Relaxed crystal structures

Pr3Sc2Ga3O12 (Ia-3d), relaxed in r2SCAN:
{"group": "Ia-3d", "cell": {"a": 12.791}, "sites": [["Pr", "24c", 0.125, 0, 0.25], ["Sc", "16a", 0, 0, 0], ["Ga", "24d", 0.375, 0, 0.25], ["O", "96h", -0.0316, 0.0545, 0.1526]]}

Pr2ScRhO6 (P21/c), relaxed in r2SCAN:
{"group": "P2_1/n", "cell": {"a": 5.548, "b": 5.757, "c": 7.939, "beta": 89.42}, "sites": [["Pr", "4e", 0.9849, 0.0568, 0.2495], ["Sc", "2b", 0.5, 0, 0], ["Rh", "2c", 0, 0.5, 0], ["O", "4e", 0.0947, 0.4716, 0.2479], ["O", "4e", 0.7037, 0.2958, 0.0498], ["O", "4e", 0.6994, 0.2947, 0.451]]}

Pr2ScIrO6 (P21/c), relaxed in r2SCAN:
{"group": "P2_1/n", "cell": {"a": 5.537, "b": 5.813, "c": 7.95, "beta": 89.01}, "sites": [["Pr", "4e", 0.9827, 0.0602, 0.2496], ["Sc", "2b", 0.5, 0, 0], ["Ir", "2c", 0, 0.5, 0], ["O", "4e", 0.0981, 0.4686, 0.2486], ["O", "4e", 0.7005, 0.2945, 0.0506], ["O", "4e", 0.6971, 0.2978, 0.4513]]}

PrCoO3 (Pnma), no spin, relaxed in r2SCAN:
{"group": "Pnma", "cell": {"a": 5.331, "b": 7.572, "c": 5.395}, "sites": [["Pr", "4c", 0.0272, 0.25, 0.9947], ["Co", "4b", 0, 0, 0.5], ["O", "4c", 0.4959, 0.25, 0.0663], ["O", "8d", 0.2761, 0.0361, 0.7244]]}

Pr2CoScO6 (P21/c), relaxed in r2SCAN:
{"group": "P2_1/n", "cell": {"a": 5.502, "b": 5.54, "c": 7.793, "beta": 89.6}, "sites": [["Pr", "4e", 0.9905, 0.0385, 0.2489], ["Sc", "2b", 0.5, 0, 0], ["Co", "2c", 0, 0.5, 0], ["O", "4e", 0.0761, 0.4848, 0.2403], ["O", "4e", 0.7264, 0.2921, 0.0407], ["O", "4e", 0.7061, 0.2751, 0.4586]]}

Pr2Sc2As2O3 (I4/mmm), relaxed in r2SCAN:
{"group": "I4/mmm", "cell": {"a": 4.188, "c": 19.131}, "sites": [["Pr", "4e", 0, 0, 0.3097], ["Sc", "4c", 0, 0.5, 0], ["As", "4e", 0, 0, 0.0969], ["O", "4d", 0, 0.5, 0.25], ["O", "2b", 0, 0, 0.5]]}

Pr2ScRhO6 (Pmc21), relaxed in r2SCAN:
{"group": "Pmc2_1", "cell": {"a": 15.946, "b": 5.531, "c": 5.784}, "sites": [["Pr", "2a", 0, 0.7325, 0.053], ["Pr", "4c", 0.2559, 0.7672, 0.9441], ["Pr", "2b", 0.5, 0.733, 0.0833], ["Sc", "4c", 0.1269, 0.2477, -0.0012], ["Rh", "4c", 0.3777, 0.2528, 0.0138], ["O", "2a", 0, 0.8508, 0.4644], ["O", "4c", 0.2538, 0.6534, 0.5341], ["O", "2b", 0.5, 0.8559, 0.4841], ["O", "4c", 0.0998, 0.4503, 0.2965], ["O", "4c", 0.1546, 0.0514, 0.7004], ["O", "4c", 0.3521, 0.0552, 0.7134], ["O", "4c", 0.4027, 0.4429, 0.3148]]}

Pr2ScRhO6 (P21/c), relaxed in PBEsol:
{"group": "P2_1/n", "cell": {"a": 5.499, "b": 5.735, "c": 7.884, "beta": 89.26}, "sites": [["Pr", "4e", 0.9836, 0.0588, 0.2495], ["Sc", "2b", 0.5, 0, 0], ["Rh", "2c", 0, 0.5, 0], ["O", "4e", 0.0945, 0.4721, 0.2474], ["O", "4e", 0.7039, 0.2956, 0.0494], ["O", "4e", 0.6982, 0.2945, 0.4514]]}

Pr4Sc3Rh5O18 (P21/c), relaxed in r2SCAN:
{"group": "P2_1/c", "cell": {"a": 23.302, "b": 5.33, "c": 5.713, "beta": 89.75}, "sites": [["Pr", "4e", 0.0893, 0.9794, 0.0548], ["Pr", "4e", 0.2599, 0.0221, 0.905], ["Sc", "2c", 0, 0.5, 0], ["Sc", "4e", 0.4236, 0.9864, 0.0633], ["Rh", "4e", 0.1745, 0.4988, -0.0186], ["Rh", "4e", 0.3461, 0.496, -0.0221], ["Rh", "2d", 0.5, 0.5, 0], ["O", "4e", 0.0888, 0.0856, 0.4696], ["O", "4e", 0.2599, 0.897, 0.5059], ["O", "4e", 0.4232, 0.147, 0.4179], ["O", "4e", 0.0176, 0.6903, 0.3032], ["O", "4e", 0.1559, 0.6896, 0.2838], ["O", "4e", 0.1923, 0.3134, 0.677], ["O", "4e", 0.329, 0.3259, 0.6653], ["O", "4e", 0.3709, 0.6918, 0.2816], ["O", "4e", 0.4854, 0.6578, 0.3315]]}

Pr4Sc5Rh7O24 (P21/c), relaxed in r2SCAN:
{"group": "P2_1/c", "cell": {"a": 30.76, "b": 5.263, "c": 5.656, "beta": 89.98}, "sites": [["Pr", "4e", 0.0684, 0.9783, 0.0556], ["Pr", "4e", 0.1989, 0.0224, 0.9083], ["Sc", "2c", 0, 0.5, 0], ["Sc", "4e", 0.324, 0.9843, 0.0678], ["Sc", "4e", 0.4382, 0.0213, 0.9284], ["Rh", "4e", 0.1335, 0.4985, -0.0166], ["Rh", "4e", 0.2651, 0.4963, -0.0176], ["Rh", "4e", 0.3827, 0.5033, 0.0006], ["Rh", "2d", 0.5, 0.5, 0], ["O", "4e", 0.068, 0.081, 0.4743], ["O", "4e", 0.1988, 0.9036, 0.5035], ["O", "4e", 0.3238, 0.1443, 0.424], ["O", "4e", 0.442, 0.8417, 0.5805], ["O", "4e", 0.0133, 0.6876, 0.3054], ["O", "4e", 0.1193, 0.6877, 0.287], ["O", "4e", 0.1472, 0.3153, 0.678], ["O", "4e", 0.2519, 0.3276, 0.6682], ["O", "4e", 0.284, 0.69, 0.2871], ["O", "4e", 0.3704, 0.6588, 0.3289], ["O", "4e", 0.3922, 0.3424, 0.6692], ["O", "4e", 0.4777, 0.3058, 0.7004]]}

Pr4Sc5Rh7O24 (P-1), relaxed in r2SCAN:
{"group": "P-1", "cell": {"a": 30.686, "b": 5.277, "c": 5.653, "alpha": 89.94, "beta": 89.17, "gamma": 89.97}, "sites": [["Pr", "2i", 0.0653, 0.9839, 0.0673], ["Pr", "2i", 0.0656, 0.5249, 0.565], ["Pr", "2i", 0.1984, 0.0174, 0.9305], ["Pr", "2i", 0.1974, 0.474, 0.4341], ["Rh", "1c", 0, 0.5, 0], ["Rh", "1b", 0, 0, 0.5], ["Sc", "2i", 0.3239, 0.9863, 0.0804], ["Sc", "2i", 0.3238, 0.5165, 0.5823], ["Sc", "2i", 0.4381, 0.0215, 0.9332], ["Sc", "2i", 0.4382, 0.4801, 0.4337], ["Sc", "2i", 0.132, 0.5011, 0.0008], ["Rh", "2i", 0.1319, -0.0016, 0.501], ["Rh", "2i", 0.2647, 0.5005, 0.0023], ["Rh", "2i", 0.2643, 0.0058, 0.4999], ["Rh", "2i", 0.3825, 0.5024, 0.0102], ["Rh", "2i", 0.3824, 0.9962, 0.5098], ["Rh", "1e", 0.5, 0.5, 0], ["Rh", "1f", 0.5, 0, 0.5], ["O", "2i", 0.0659, 0.0913, 0.482], ["O", "2i", 0.0653, 0.4218, 0.9847], ["O", "2i", 0.1977, 0.9028, 0.5231], ["O", "2i", 0.1988, 0.5876, 0.0237], ["O", "2i", 0.3233, 0.1459, 0.4382], ["O", "2i", 0.3235, 0.356, 0.9376], ["O", "2i", 0.4419, 0.8423, 0.5854], ["O", "2i", 0.442, 0.6587, 0.0849], ["O", "2i", 0.0139, 0.6883, 0.3023], ["O", "2i", 0.0139, 0.8131, 0.8031], ["O", "2i", 0.1192, 0.694, 0.3031], ["O", "2i", 0.1195, 0.8115, 0.8031], ["O", "2i", 0.1444, 0.3049, 0.6993], ["O", "2i", 0.1443, 0.187, 0.1969], ["O", "2i", 0.2505, 0.3267, 0.6908], ["O", "2i", 0.2502, 0.1788, 0.19], ["O", "2i", 0.2841, 0.6949, 0.3032], ["O", "2i", 0.2837, 0.812, 0.8034], ["O", "2i", 0.3706, 0.6571, 0.3407], ["O", "2i", 0.3702, 0.8397, 0.8392], ["O", "2i", 0.3923, 0.3405, 0.6784], ["O", "2i", 0.3918, 0.1562, 0.177], ["O", "2i", 0.4779, 0.306, 0.7018], ["O", "2i", 0.4775, 0.1948, 0.2023]]}

Pr4Sc5Rh7O24 (P1), relaxed in r2SCAN:
{"group": "P1", "cell": {"a": 15.473, "b": 5.227, "c": 5.669, "alpha": 89.88, "beta": 90.75, "gamma": 89.8}, "sites": [["Pr", "1a", 0, 0.022, 0.908], ["Pr", "1a", -0.0007, 0.4765, 0.4105], ["Pr", "1a", 0.5035, 0.0286, 0.8937], ["Pr", "1a", 0.503, 0.4823, 0.3935], ["Sc", "1a", 0.256, 0.9838, 0.0487], ["Sc", "1a", 0.2557, 0.5376, 0.5461], ["Sc", "1a", 0.7522, 0.9694, 0.0605], ["Sc", "1a", 0.7518, 0.5366, 0.5615], ["Sc", "1a", 0.1344, 0.5015, 0.9819], ["Rh", "1a", 0.1346, 0.0096, 0.4824], ["Rh", "1a", 0.3718, 0.4972, 0.9663], ["Rh", "1a", 0.3704, 0.0101, 0.4693], ["Rh", "1a", 0.6341, 0.4978, 0.9766], ["Rh", "1a", 0.6344, 0.0102, 0.4767], ["Rh", "1a", 0.8684, 0.4979, 0.9831], ["Rh", "1a", 0.869, 0.0085, 0.4823], ["O", "1a", 0.0018, 0.9044, 0.5075], ["O", "1a", 0, 0.5872, 0.0021], ["O", "1a", 0.5024, 0.9071, 0.4954], ["O", "1a", 0.5024, 0.6043, -0.0043], ["O", "1a", 0.2519, 0.1527, 0.4105], ["O", "1a", 0.2542, 0.3547, 0.9035], ["O", "1a", 0.7515, 0.1508, 0.4183], ["O", "1a", 0.7511, 0.3551, 0.9191], ["O", "1a", 0.1033, 0.3193, 0.6734], ["O", "1a", 0.1045, 0.1842, 0.1776], ["O", "1a", 0.3981, 0.334, 0.6537], ["O", "1a", 0.3964, 0.171, 0.1526], ["O", "1a", 0.6078, 0.3346, 0.6614], ["O", "1a", 0.6071, 0.1752, 0.1624], ["O", "1a", 0.8934, 0.3336, 0.6682], ["O", "1a", 0.8941, 0.1708, 0.1673], ["O", "1a", 0.1666, 0.6888, 0.2948], ["O", "1a", 0.1643, 0.83, 0.8023], ["O", "1a", 0.3368, 0.6893, 0.2747], ["O", "1a", 0.335, 0.8158, 0.7726], ["O", "1a", 0.6672, 0.6877, 0.288], ["O", "1a", 0.6672, 0.8201, 0.7884], ["O", "1a", 0.8352, 0.6884, 0.2907], ["O", "1a", 0.8351, 0.8185, 0.7902]]}

Pr4Sc3Rh5O18 (P21), no spin, relaxed in r2SCAN:
{"group": "P2_1", "cell": {"a": 5.697, "b": 5.334, "c": 23.338, "beta": 90.17}, "sites": [["Pr", "2a", 0.1564, 0, 0.2396], ["Pr", "2a", 0.1954, 0.0001, 0.5891], ["Pr", "2a", 0.3045, 0.0409, 0.4106], ["Pr", "2a", 0.343, 0.0402, 0.7588], ["Sc", "2a", 0.1809, 0.9988, 0.9203], ["Sc", "2a", 0.2501, 0.5203, 0.5], ["Sc", "2a", 0.3095, 0.0407, 0.0772], ["Rh", "2a", 0.2304, 0.5247, 0.1538], ["Rh", "2a", 0.2323, 0.5225, 0.3256], ["Rh", "2a", 0.251, 0.5436, 0.9995], ["Rh", "2a", 0.2677, 0.519, 0.6743], ["Rh", "2a", 0.2714, 0.5111, 0.846], ["O", "2a", 0.0344, 0.2113, 0.3441], ["O", "2a", 0.0439, 0.1971, 0.136], ["O", "2a", 0.0534, 0.2109, 0.4825], ["O", "2a", 0.0574, 0.2312, 0.0252], ["O", "2a", 0.0715, 0.2082, 0.6922], ["O", "2a", 0.0871, 0.1865, 0.8299], ["O", "2a", 0.1657, 0.6789, 0.0769], ["O", "2a", 0.2208, 0.6056, 0.4112], ["O", "2a", 0.2462, 0.6193, 0.7596], ["O", "2a", 0.2565, 0.4194, 0.24], ["O", "2a", 0.2793, 0.4351, 0.5885], ["O", "2a", 0.3284, 0.377, 0.9239], ["O", "2a", 0.4101, 0.8946, 0.9866], ["O", "2a", 0.4188, 0.8412, 0.1715], ["O", "2a", 0.4275, 0.8344, 0.3079], ["O", "2a", 0.4467, 0.8297, 0.5175], ["O", "2a", 0.4651, 0.831, 0.6559], ["O", "2a", 0.4659, 0.8251, 0.8712]]}

Pr4Sc5Rh7O24 (P21), relaxed in r2SCAN:
{"group": "P2_1", "cell": {"a": 5.639, "b": 5.281, "c": 30.765, "beta": 90.05}, "sites": [["Pr", "2a", 0.1583, 0, 0.3006], ["Pr", "2a", 0.1958, 0.0005, 0.5683], ["Pr", "2a", 0.3041, 0.0422, 0.4315], ["Pr", "2a", 0.3417, 0.0407, 0.6979], ["Sc", "2a", 0.1775, 0.0147, 0.0567], ["Sc", "2a", 0.1794, 0.9956, 0.8206], ["Sc", "2a", 0.2501, 0.5209, 0.5], ["Sc", "2a", 0.3136, 0.0451, 0.1752], ["Sc", "2a", 0.3205, 0.0467, 0.9389], ["Rh", "2a", 0.2324, 0.5247, 0.2347], ["Rh", "2a", 0.2327, 0.5233, 0.3666], ["Rh", "2a", 0.2494, 0.5455, 0.8824], ["Rh", "2a", 0.2511, 0.5123, 0.9997], ["Rh", "2a", 0.251, 0.5464, 0.1169], ["Rh", "2a", 0.2671, 0.5197, 0.6334], ["Rh", "2a", 0.2696, 0.5105, 0.765], ["O", "2a", 0.0357, 0.211, 0.3808], ["O", "2a", 0.045, 0.1977, 0.2202], ["O", "2a", 0.0516, 0.2377, 0.9038], ["O", "2a", 0.0552, 0.2094, 0.4867], ["O", "2a", 0.0585, 0.2326, 0.1361], ["O", "2a", 0.0718, 0.2079, 0.6472], ["O", "2a", 0.0866, 0.1851, 0.7526], ["O", "2a", 0.0876, 0.1619, 0.9892], ["O", "2a", 0.1685, 0.68, 0.1761], ["O", "2a", 0.1742, 0.6849, 0.9417], ["O", "2a", 0.2247, 0.6022, 0.4319], ["O", "2a", 0.2498, 0.614, 0.6987], ["O", "2a", 0.2516, 0.4249, 0.3009], ["O", "2a", 0.2754, 0.4402, 0.5679], ["O", "2a", 0.3244, 0.3772, 0.8244], ["O", "2a", 0.3292, 0.3749, 0.0589], ["O", "2a", 0.4119, 0.8944, 0.8708], ["O", "2a", 0.4126, 0.8972, 0.1073], ["O", "2a", 0.4221, 0.8386, 0.2494], ["O", "2a", 0.4264, 0.837, 0.3531], ["O", "2a", 0.4447, 0.8326, 0.5133], ["O", "2a", 0.4468, 0.8215, 0.0212], ["O", "2a", 0.4634, 0.8333, 0.6193], ["O", "2a", 0.4646, 0.8248, 0.7841]]}

Pr4Sc3Rh5O18 (P21), relaxed in r2SCAN:
{"group": "P2_1", "cell": {"a": 5.73, "b": 5.319, "c": 23.331, "beta": 90.71}, "sites": [["Pr", "2a", 0.1792, 0.499, 0.0822], ["Pr", "2a", 0.8292, 0.0002, 0.243], ["Pr", "2a", 0.6859, 0.0412, 0.4116], ["Pr", "2a", 0.1872, 0.5012, 0.4106], ["Sc", "2a", 0.2491, 0.021, 0.4999], ["Sc", "2a", 0.6754, 0.0603, 0.08], ["Sc", "2a", 0.3325, 0.5595, 0.2479], ["Rh", "2a", 0.2516, 0.0245, -0.0004], ["Rh", "2a", 0.2578, 0.0209, 0.1632], ["Rh", "2a", 0.7518, 0.523, 0.1626], ["Rh", "2a", 0.256, 0.0282, 0.3247], ["Rh", "2a", 0.7554, 0.521, 0.3255], ["O", "2a", 0.9302, 0.1951, 0.0199], ["O", "2a", 0.4693, 0.3157, 0.0232], ["O", "2a", 0.7881, 0.6787, 0.0816], ["O", "2a", 0.3289, 0.9087, 0.0813], ["O", "2a", 0.9339, 0.1938, 0.1422], ["O", "2a", 0.4796, 0.3045, 0.1382], ["O", "2a", 0.0755, 0.6935, 0.1843], ["O", "2a", 0.5284, 0.804, 0.1885], ["O", "2a", 0.2241, 0.1774, 0.2436], ["O", "2a", 0.6812, 0.4131, 0.2441], ["O", "2a", 0.0731, 0.699, 0.3061], ["O", "2a", 0.5445, 0.8231, 0.3057], ["O", "2a", 0.9491, 0.2063, 0.3437], ["O", "2a", 0.456, 0.3354, 0.3456], ["O", "2a", 0.7787, 0.6095, 0.4117], ["O", "2a", 0.275, 0.9328, 0.411], ["O", "2a", 0.9446, 0.21, 0.4823], ["O", "2a", 0.4455, 0.3311, 0.4824]]}
